Relaxed point defects in Ti2SiC (P63/mmc)

Each is one defect in a periodic cell, named by the atoms that it adds and removes. Nearby atoms may have rearranged, and its site needn't be the most stable one. Unless it was free, the lattice is the bulk crystal's, which may come from another functional.

One Si vacancy (C24Si23Ti48), relaxed in r2SCAN:
95
Lattice="-9.1368 -5.2751 0 9.1368 -5.2751 0 0 0 12.8047" pbc="T T T"
C -4.566 -7.91 0.008
C -1.527 -7.91 0.026
C 1.527 -7.91 0.026
C 4.566 -7.91 0.008
C -6.097 -5.271 0.005
C -3.047 -5.279 0.008
C 0 -5.282 0.005
C 3.047 -5.279 0.008
C 6.097 -5.271 0.005
C -1.519 -2.637 0.008
C 1.519 -2.637 0.008
C 0 -0.005 0.026
Ti -3.044 -7.034 1.195
Ti 0 -7.009 1.164
Ti 3.044 -7.034 1.195
Ti -7.593 -4.408 1.164
Ti -4.563 -4.393 1.175
Ti -1.528 -4.393 1.175
Ti 1.528 -4.393 1.175
Ti 4.563 -4.393 1.175
Ti 7.593 -4.408 1.164
Ti -3.045 -1.764 1.175
Ti 0 -1.757 1.195
Ti 3.045 -1.764 1.175
Si -4.574 -6.151 3.201
Si -1.44 -6.166 3.201
Si 1.44 -6.166 3.201
Si 4.574 -6.151 3.201
Si -7.583 -6.076 3.201
Si 7.583 -6.076 3.201
Si -6.143 -3.583 3.201
Si 6.143 -3.583 3.201
Si -3.046 -3.517 3.201
Si 0 -3.523 3.201
Si 3.046 -3.517 3.201
Ti -3.044 -7.034 5.208
Ti 0 -7.009 5.239
Ti 3.044 -7.034 5.208
Ti -7.593 -4.408 5.239
Ti -4.563 -4.393 5.227
Ti -1.528 -4.393 5.227
Ti 1.528 -4.393 5.227
Ti 4.563 -4.393 5.227
Ti 7.593 -4.408 5.239
Ti -3.045 -1.764 5.227
Ti 0 -1.757 5.208
Ti 3.045 -1.764 5.227
C -4.566 -7.91 6.395
C -1.527 -7.91 6.376
C 1.527 -7.91 6.376
C 4.566 -7.91 6.395
C -6.097 -5.271 6.398
C -3.047 -5.279 6.395
C 0 -5.282 6.398
C 3.047 -5.279 6.395
C 6.097 -5.271 6.398
C -1.519 -2.637 6.395
C 1.519 -2.637 6.395
C 0 -0.005 6.376
Ti 0 -8.792 7.544
Ti -3.044 -8.786 7.573
Ti 3.044 -8.786 7.573
Ti -4.573 -6.152 7.57
Ti -1.527 -6.158 7.573
Ti 1.527 -6.158 7.573
Ti 4.573 -6.152 7.57
Ti -3.046 -3.517 7.569
Ti 0 -3.522 7.57
Ti 3.046 -3.517 7.569
Ti -1.517 -0.881 7.573
Ti 1.517 -0.881 7.573
Si -1.493 -9.654 9.604
Si 1.493 -9.654 9.604
Si 0 -7.068 9.604
Si -3.051 -7.03 9.604
Si 3.051 -7.03 9.604
Si -4.563 -4.391 9.604
Si -1.53 -4.394 9.604
Si 1.53 -4.394 9.604
Si 4.563 -4.391 9.604
Si -3.044 -1.765 9.604
Si 0 -1.764 9.604
Si 3.044 -1.765 9.604
Ti -3.044 -8.786 11.634
Ti 3.044 -8.786 11.634
Ti -4.573 -6.152 11.637
Ti -1.527 -6.158 11.634
Ti 1.527 -6.158 11.634
Ti 4.573 -6.152 11.637
Ti -3.046 -3.517 11.639
Ti 0 -3.522 11.637
Ti 3.046 -3.517 11.639
Ti -1.517 -0.881 11.634
Ti 1.517 -0.881 11.634
Ti 0 -8.792 11.663
